Relaxed surfaces of BaAg5In (I-4m2)

Miller indices refer to the conventional cell with roughly a = 7.5 Å, c = 5.7 Å. A slab's termination, or an adsorbate's site, needn't be the most stable one. Unless it was free, the lattice is the bulk crystal's, which may come from another functional.

A (110) slab (15 Ag, 3 Ba and 3 In atoms), relaxed in r2SCAN with the first 7 atoms held:
21
Lattice="5.6652 0 0 2.8326 5.2046 0 0 0 29.4294" pbc="T T F"
Ba 0 0 13.105
Ag 2.833 1.985 13.105
Ag 5.665 3.22 13.105
Ag 2.833 0 15.089
In 1.416 2.602 15.707
Ag 4.249 2.602 15.707
Ag 0 0 16.325
Ba 2.833 0 7.503
Ag 5.703 2.048 8.032
Ag 2.795 3.156 8.032
Ag 0 0 9.879
Ag 1.416 2.602 10.613
In 4.249 2.602 10.57
Ag 2.833 0 10.963
Ag 5.641 1.938 18.318
Ag 2.857 3.267 18.318
Ba 2.833 0 18.369
Ag 0 0 20.588
Ag 1.416 2.602 20.719
In 4.249 2.602 20.882
Ag 2.833 0 21.487

A (112) slab (25 Ag, 5 Ba and 5 In atoms), relaxed in r2SCAN:
35
Lattice="5.9255 0 0 0 10.4093 0 0 0 27.6494" pbc="T T F"
Ag 5.47 10.358 8.12
Ba 1.234 5.172 8.607
In 4.325 7.738 8.839
Ag 1.361 1.905 8.999
Ag 4.504 2.443 9.034
Ag 1.333 8.403 8.986
Ag 3.132 10.355 9.736
Ag 4.125 5.218 10.335
Ag 0.005 7.173 11.326
Ba 0.009 0.027 11.366
In 2.964 2.671 11.353
Ag 0.011 3.311 11.373
Ag 2.984 7.827 11.351
Ag 1.785 5.261 12.217
Ag 2.836 0.061 12.864
Ag 4.571 2.06 13.825
Ag 1.609 2.663 13.825
Ba 4.571 5.276 13.825
In 1.609 7.844 13.825
Ag 4.571 8.476 13.825
Ag 0.381 0.061 14.785
Ag 1.433 5.261 15.433
Ba 3.208 0.027 16.283
In 0.254 2.671 16.296
Ag 3.206 3.311 16.276
Ag 3.212 7.173 16.324
Ag 0.234 7.827 16.299
Ag 5.018 5.218 17.315
Ag 0.085 10.355 17.913
Ag 4.639 2.443 18.616
Ag 1.856 1.905 18.65
Ag 1.884 8.403 18.663
In 4.817 7.738 18.81
Ba 1.983 5.172 19.042
Ag 3.673 10.358 19.529

A (101) slab (20 Ag, 4 Ba and 4 In atoms), relaxed in r2SCAN with the first 14 atoms held:
28
Lattice="5.9255 0 0 1.3541 5.7687 0 0 0 32.6353" pbc="T T F"
Ba 4.571 3.623 12.389
In 0.255 0.202 13.512
Ag 3.217 0.759 13.778
Ag 1.474 2.959 13.778
Ag 4.96 2.14 15.49
Ag 3.217 4.34 15.49
Ag 6.18 4.897 15.756
Ba 1.863 1.477 16.879
In 4.826 3.824 18.001
Ag 4.692 0.813 18.268
Ag 1.863 4.382 18.268
Ag 6.435 2.194 19.979
Ag 3.606 5.763 19.979
Ag 3.472 2.751 20.246
Ba 7.203 5.708 7.876
In 2.936 2.326 8.935
Ag 5.876 2.854 9.372
Ag 4.121 5.069 9.372
Ag 4.582 0.72 10.976
Ag 1.748 4.297 10.976
Ag 1.629 1.291 11.283
Ba 6.423 5.09 21.382
In 2.118 1.679 22.462
Ag 5.02 2.234 22.808
Ag 3.322 4.377 22.808
Ag 3.726 0.104 24.344
Ag 0.953 3.604 24.344
Ag 0.581 0.46 24.431

A (211) slab (40 Ag, 8 Ba and 8 In atoms), relaxed in r2SCAN with the first 22 atoms held:
56
Lattice="9.2882 0 0 -2.3774 11.6102 0 0 0 27.1846" pbc="T T F"
Ag 7.484 2.518 11.831
Ag 6.295 8.323 11.831
In 2.592 4.937 12
In 1.403 10.742 12
Ag 2.84 1.964 12.507
Ag 1.651 7.769 12.507
Ba 0 0 12.712
Ba -1.189 5.805 12.712
Ag 5.26 3.841 12.917
Ag 4.071 9.647 12.917
Ag 5.508 0.868 13.423
Ag 4.319 6.673 13.423
Ag 0.616 3.288 13.592
Ag -0.573 9.093 13.592
Ag 2.84 0.184 14.678
Ag 1.651 5.99 14.678
In 7.236 2.604 14.846
In 6.047 8.409 14.846
Ag 6.295 5.436 15.353
Ag 5.107 11.241 15.353
Ba 3.455 3.472 15.558
Ba 2.267 9.277 15.558
Ag 1.368 2.619 8.147
In 8.327 1.366 9.218
Ag 2.696 4.764 9.215
Ag 1.606 10.664 9.224
In 7.176 7.187 9.305
Ba 4.777 2.331 9.473
Ba 3.553 8.085 9.538
Ag 7.717 4.322 9.623
Ag 6.513 10.119 9.659
Ag 1.743 0.445 9.962
Ag 0.541 6.277 10.046
Ag -0.325 8.961 10.639
Ag 5.253 5.517 10.675
Ag 4.092 11.344 10.689
Ag 0.785 3.125 10.785
Ag 0.53 1.518 15.825
Ag -0.654 7.302 15.819
Ag -1.492 10.195 16.097
Ag -0.406 4.346 16.31
Ag 5.278 0.915 16.381
Ag 4.125 6.756 16.384
Ag 6.192 3.684 17.455
In 1.342 6.081 17.634
Ag 5.125 9.514 17.553
In 2.494 0.307 17.706
Ag 1.538 3.154 18.124
Ag 0.481 8.803 18.228
Ag 3.844 4.963 18.537
Ag 2.654 10.729 18.515
Ba 7.956 1.186 18.628
Ba 6.894 6.772 18.628
Ag 4.257 2.196 18.695
Ag 3.17 7.958 18.708
Ag -1.817 10.132 18.901

A (301) slab (25 Ag, 5 Ba and 5 In atoms), relaxed in r2SCAN with the first 9 atoms held:
35
Lattice="7.3605 0 0 3.6802 9.2606 0 0 0 25.9314" pbc="T T F"
In 3.68 6.498 11.277
Ag 3.68 9.098 12.403
Ag 2.277 4.294 12.804
Ag 5.084 4.294 12.804
Ba 3.68 1.137 12.966
Ag 5.957 7.24 13.128
Ag 8.764 7.24 13.128
In 7.36 2.436 13.529
Ag 7.36 5.036 14.654
Ba 7.36 0.069 8.08
Ag 7.36 7.655 8.293
Ag 1.424 3.315 8.392
Ag 5.937 3.315 8.392
Ag 5.068 6.062 8.659
Ag 9.653 6.062 8.659
In 3.68 1.234 8.974
Ag 3.68 3.836 10.175
Ag 5.847 8.393 10.538
Ag 8.874 8.393 10.538
Ag 1.401 1.951 10.828
Ag 5.959 1.951 10.828
Ba 7.36 5.201 10.754
Ag 1.395 0.281 15.077
Ag 5.965 0.281 15.077
Ba 3.68 6.354 15.177
Ag 2.185 3.16 15.374
Ag 5.175 3.16 15.374
In 7.36 7.636 15.823
Ag 3.68 1.024 16.749
Ag 5.95 5.368 17.245
Ag 8.771 5.368 17.245
Ag 5.078 8.198 17.534
Ag 9.643 8.198 17.534
Ba 7.36 2.173 17.838
In 3.68 3.654 17.796
